Relaxed structures: P42/nmc HfO2(100) on F-43m VFeSb(110)

4 cells of HfO2(100) on 3 of VFeSb(110), with [010] along [1-1-2]; the film is strained by −1.4% and −3.5% in the plane and +1.8% along its normal. The learned potential PET-MAD placed the film on the substrate, for up to three pairs of terminations. DFT then relaxed up to 6 Å on each side of the interface, with the rest of the substrate held and the rest of the film rigid, and the same atoms of each slab alone.

The interface (33 Fe, 44 Hf, 88 O, 33 Sb and 33 V atoms), relaxed in r2SCAN+rVV10:
231
Lattice="4.0576 5.7383 0 -8.1151 5.7383 0 0 0 56" pbc="T T F"
Sb -0.001 2.68 7.291
Sb -4.058 8.418 7.291
Sb -0.001 8.418 7.291
Fe -2.029 4.205 7.717
Fe 2.029 4.205 7.717
V -4.059 5.588 7.715
V -0.002 5.588 7.715
Fe -2.029 9.943 7.717
V -4.059 11.326 7.715
V -2.029 2.849 9.416
V -6.086 8.587 9.416
V -2.029 8.587 9.416
Fe -0.002 1.352 9.496
Fe -4.059 7.09 9.496
Fe -0.002 7.09 9.496
Sb -6.088 5.712 9.627
Sb -2.03 5.712 9.627
Sb 2.027 5.712 9.627
Sb -0.002 2.826 11.516
Sb -4.059 8.564 11.516
Sb -0.002 8.564 11.516
Fe -2.031 4.268 11.629
Fe 2.027 4.268 11.629
V -4.057 5.696 11.612
V 0.001 5.696 11.612
Fe -2.031 10.006 11.629
V -4.057 11.435 11.612
Fe 0 1.435 13.592
V -2.029 2.869 13.592
V 2.029 2.869 13.592
Sb -6.086 5.738 13.592
Sb -2.029 5.738 13.592
Sb 2.029 5.738 13.592
Fe -4.058 7.173 13.592
Fe 0 7.173 13.592
V -2.029 8.607 13.592
V 0 0 15.621
Sb -4.058 2.869 15.621
Sb 0 2.869 15.621
Fe -6.086 4.304 15.621
Fe -2.029 4.304 15.621
Fe 2.029 4.304 15.621
V -4.058 5.738 15.621
V 0 5.738 15.621
Sb -4.058 8.607 15.621
Fe 0 1.435 17.649
V -2.029 2.869 17.649
V 2.029 2.869 17.649
Sb -6.086 5.738 17.649
Sb -2.029 5.738 17.649
Sb 2.029 5.738 17.649
Fe -4.058 7.173 17.649
Fe 0 7.173 17.649
V -2.029 8.607 17.649
V 0 0 19.678
Sb -4.058 2.869 19.678
Sb 0 2.869 19.678
Fe -6.086 4.304 19.678
Fe -2.029 4.304 19.678
Fe 2.029 4.304 19.678
V -4.058 5.738 19.678
V 0 5.738 19.678
Sb -4.058 8.607 19.678
Fe 0 1.435 21.707
V -2.029 2.869 21.707
V 2.029 2.869 21.707
Sb -6.086 5.738 21.707
Sb -2.029 5.738 21.707
Sb 2.029 5.738 21.707
Fe -4.058 7.173 21.707
Fe 0 7.173 21.707
V -2.029 8.607 21.707
Sb -4.07 2.899 23.705
Sb 0.011 2.867 23.733
Fe 2.025 4.293 23.699
V -8.076 5.746 23.749
V -0.017 5.739 23.711
Sb -4.057 8.633 23.725
Fe -6.079 4.343 23.8
Fe -2.026 4.299 23.758
V -4.075 5.768 23.76
Sb 2.019 5.78 25.646
Fe 0.024 1.4 25.74
V -2.05 2.912 25.725
Fe -0.02 7.182 25.696
Sb -2.059 5.751 25.764
Fe -4.017 7.242 25.768
V -6.076 8.6 25.777
V -2.04 8.61 25.766
Sb -6.008 5.736 25.901
Fe 2.01 4.42 27.672
V 0.064 5.738 27.674
V 3.915 5.73 27.7
Sb 0.022 8.588 27.71
Sb -0.084 2.873 27.758
Sb -4.04 8.64 27.843
Fe -2.191 4.521 27.907
Fe -5.973 4.467 28.117
V -3.913 5.817 28.092
O -1.19 5.72 29.084
O -7.093 5.719 29.169
O -3.586 6.177 30.225
Hf 2.148 4.196 30.306
Hf 0.395 1.449 30.413
Hf -3.849 4.07 30.427
Hf -1.634 7.146 30.4
O -1.797 9.283 30.388
O -5.748 7.865 30.482
O 0.235 3.578 30.552
O 2.64 6.209 30.55
O 0.321 7.766 30.664
O -4.558 9.462 31.942
O -2.502 3.659 32.019
O -0.881 6.116 32.03
O -6.786 6.166 32.031
Hf -4.702 7.051 31.996
Hf 1.527 7.034 32.125
O -4.633 4.904 32.232
O -2.703 7.72 32.212
O -0.575 2.007 32.337
O 1.396 4.952 32.332
Hf -2.596 9.862 32.282
Hf -0.534 4.126 32.371
O -5.683 7.804 33.764
O 0.369 7.77 33.822
Hf 0.465 1.242 34.002
Hf -3.59 4.169 33.965
Hf 2.505 4.184 33.958
O -3.691 6.337 34.027
Hf -1.619 6.973 33.951
O -1.656 9.196 34.01
O 0.415 3.46 34.083
O -1.635 4.885 34.117
O 2.435 6.357 34.056
O -3.646 10.626 34.066
O -0.324 1.827 35.829
O -2.372 3.271 35.831
Hf -0.495 4.095 35.829
O -4.382 4.696 35.829
O 1.704 4.696 35.829
O -6.429 6.14 35.831
O -0.343 6.14 35.831
Hf -4.553 6.964 35.829
Hf 1.533 6.964 35.829
O -2.353 7.565 35.829
O -4.4 9.009 35.831
Hf -2.524 9.833 35.829
Hf 0.502 1.233 37.643
O 0.334 3.503 37.643
Hf -3.556 4.102 37.643
Hf 2.531 4.102 37.643
O -1.678 4.927 37.645
O -3.723 6.372 37.643
O 2.363 6.373 37.643
Hf -1.527 6.971 37.643
O -5.735 7.796 37.645
O 0.351 7.796 37.645
O -1.695 9.242 37.643
O -3.706 10.665 37.645
O -0.324 1.827 39.457
O -2.372 3.271 39.459
Hf -0.495 4.095 39.457
O -4.382 4.696 39.457
O 1.704 4.696 39.457
O -6.429 6.14 39.459
O -0.343 6.14 39.459
Hf -4.553 6.964 39.457
Hf 1.533 6.964 39.457
O -2.353 7.565 39.457
O -4.4 9.009 39.459
Hf -2.524 9.833 39.457
Hf 0.502 1.233 41.271
O 0.334 3.503 41.272
Hf -3.556 4.102 41.271
Hf 2.531 4.102 41.271
O -1.678 4.927 41.273
O -3.723 6.372 41.272
O 2.363 6.373 41.272
Hf -1.527 6.971 41.271
O -5.735 7.796 41.273
O 0.351 7.796 41.273
O -1.695 9.242 41.272
O -3.706 10.665 41.273
O -0.324 1.827 43.085
O -2.372 3.271 43.087
Hf -0.495 4.095 43.085
O -4.382 4.696 43.085
O 1.704 4.696 43.085
O -6.429 6.14 43.087
O -0.343 6.14 43.087
Hf -4.553 6.964 43.085
Hf 1.533 6.964 43.085
O -2.353 7.565 43.085
O -4.4 9.009 43.087
Hf -2.524 9.833 43.085
Hf 0.542 1.209 44.805
Hf -3.515 4.079 44.805
Hf 2.571 4.079 44.805
O -1.687 4.938 44.822
Hf -1.487 6.948 44.805
O -5.744 7.807 44.822
O 0.342 7.807 44.822
O -3.716 10.677 44.822
O 0.331 3.517 44.944
O -3.727 6.386 44.944
O 2.36 6.386 44.944
O -1.698 9.255 44.944
O -0.16 1.711 46.736
O -4.218 4.58 46.736
O 1.869 4.58 46.736
O -2.189 7.449 46.736
O -2.184 3.141 46.766
O -6.241 6.01 46.766
O -0.155 6.01 46.766
O -4.213 8.879 46.766
Hf -0.218 3.902 46.984
Hf -4.276 6.771 46.984
Hf 1.811 6.771 46.984
Hf -2.247 9.64 46.984
Hf -3.232 3.881 48.34
Hf -7.29 6.75 48.34
Hf -1.204 6.75 48.34
Hf -5.261 9.619 48.34
O 0.804 3.178 48.594
O -3.253 6.047 48.594
O 2.833 6.047 48.594
O -1.225 8.916 48.594
O -1.29 4.659 48.664
O -5.348 7.528 48.664
O 0.739 7.528 48.664
O -3.319 10.397 48.664

The strained slab of P42/nmc HfO2(100) alone (44 Hf and 88 O atoms), relaxed in r2SCAN+rVV10:
132
Lattice="4.0576 5.7383 0 -8.1151 5.7383 0 0 0 32" pbc="T T F"
O -1.462 4.415 6.81
O -5.519 7.284 6.81
O 0.568 7.284 6.81
O -3.49 10.153 6.81
O 0.631 2.937 6.869
O -3.427 5.806 6.869
O 2.658 5.806 6.869
O -1.399 8.675 6.869
Hf -3.408 3.64 7.124
Hf -7.466 6.509 7.124
Hf -1.379 6.509 7.123
Hf -5.437 9.378 7.124
Hf -0.398 3.663 8.479
Hf -4.455 6.532 8.479
Hf 1.631 6.532 8.479
Hf -2.427 9.401 8.479
O -0.343 1.473 8.718
O -2.368 2.904 8.706
O -4.401 4.342 8.718
O 1.686 4.342 8.719
O -6.426 5.773 8.706
O -0.339 5.773 8.706
O -2.372 7.211 8.719
O -4.397 8.643 8.706
O 0.161 3.27 10.514
O -3.897 6.139 10.514
O 2.19 6.139 10.514
O -1.868 9.008 10.514
Hf 0.37 0.966 10.643
Hf -3.687 3.835 10.643
Hf 2.399 3.835 10.643
O -1.856 4.693 10.63
Hf -1.658 6.704 10.643
O -5.914 7.562 10.63
O 0.172 7.562 10.63
O -3.885 10.431 10.631
O -0.497 1.584 12.37
O -2.545 3.028 12.373
Hf -0.669 3.852 12.37
O -4.555 4.453 12.37
O 1.531 4.453 12.37
O -6.603 5.897 12.373
O -0.516 5.897 12.373
Hf -4.726 6.721 12.37
Hf 1.36 6.721 12.37
O -2.526 7.322 12.37
O -4.574 8.766 12.373
Hf -2.697 9.591 12.37
Hf 0.329 0.99 14.184
O 0.161 3.261 14.185
Hf -3.729 3.86 14.184
Hf 2.357 3.86 14.184
O -1.851 4.684 14.187
O -3.897 6.13 14.185
O 2.19 6.13 14.185
Hf -1.7 6.729 14.184
O -5.908 7.553 14.187
O 0.178 7.553 14.187
O -1.868 8.999 14.185
O -3.88 10.422 14.187
O -0.497 1.584 15.998
O -2.545 3.028 16.001
Hf -0.669 3.852 15.998
O -4.555 4.453 15.998
O 1.531 4.453 15.998
O -6.603 5.897 16.001
O -0.516 5.897 16.001
Hf -4.726 6.721 15.998
Hf 1.36 6.721 15.998
O -2.526 7.322 15.998
O -4.574 8.766 16.001
Hf -2.697 9.591 15.998
Hf 0.329 0.99 17.812
O 0.161 3.261 17.813
Hf -3.729 3.86 17.812
Hf 2.357 3.86 17.812
O -1.851 4.684 17.815
O -3.897 6.13 17.813
O 2.19 6.13 17.813
Hf -1.7 6.729 17.812
O -5.908 7.553 17.815
O 0.178 7.553 17.815
O -1.868 8.999 17.813
O -3.88 10.422 17.815
O -0.497 1.584 19.626
O -2.545 3.028 19.629
Hf -0.669 3.852 19.626
O -4.555 4.453 19.626
O 1.531 4.453 19.626
O -6.603 5.897 19.629
O -0.516 5.897 19.629
Hf -4.726 6.721 19.626
Hf 1.36 6.721 19.626
O -2.526 7.322 19.626
O -4.574 8.766 19.629
Hf -2.697 9.591 19.626
Hf 0.369 0.967 21.346
Hf -3.689 3.836 21.346
Hf 2.398 3.836 21.346
Hf -1.66 6.705 21.346
O -1.86 4.696 21.363
O -5.918 7.565 21.363
O 0.169 7.565 21.363
O -3.889 10.434 21.363
O 0.158 3.274 21.486
O -3.9 6.143 21.486
O 2.186 6.143 21.486
O -1.871 9.012 21.486
O -0.333 1.468 23.277
O -2.357 2.898 23.307
O -4.391 4.337 23.277
O 1.695 4.337 23.277
O -6.415 5.767 23.307
O -0.328 5.767 23.307
O -2.362 7.206 23.277
O -4.386 8.636 23.307
Hf -0.391 3.659 23.526
Hf -4.449 6.528 23.526
Hf 1.638 6.528 23.526
Hf -2.42 9.398 23.526
Hf -3.406 3.638 24.881
Hf -7.463 6.507 24.881
Hf -1.377 6.507 24.881
Hf -5.434 9.377 24.881
O 0.631 2.936 25.135
O -3.427 5.805 25.135
O 2.66 5.805 25.135
O -1.398 8.674 25.135
O -1.463 4.416 25.206
O -5.521 7.285 25.206
O 0.566 7.285 25.206
O -3.492 10.154 25.206
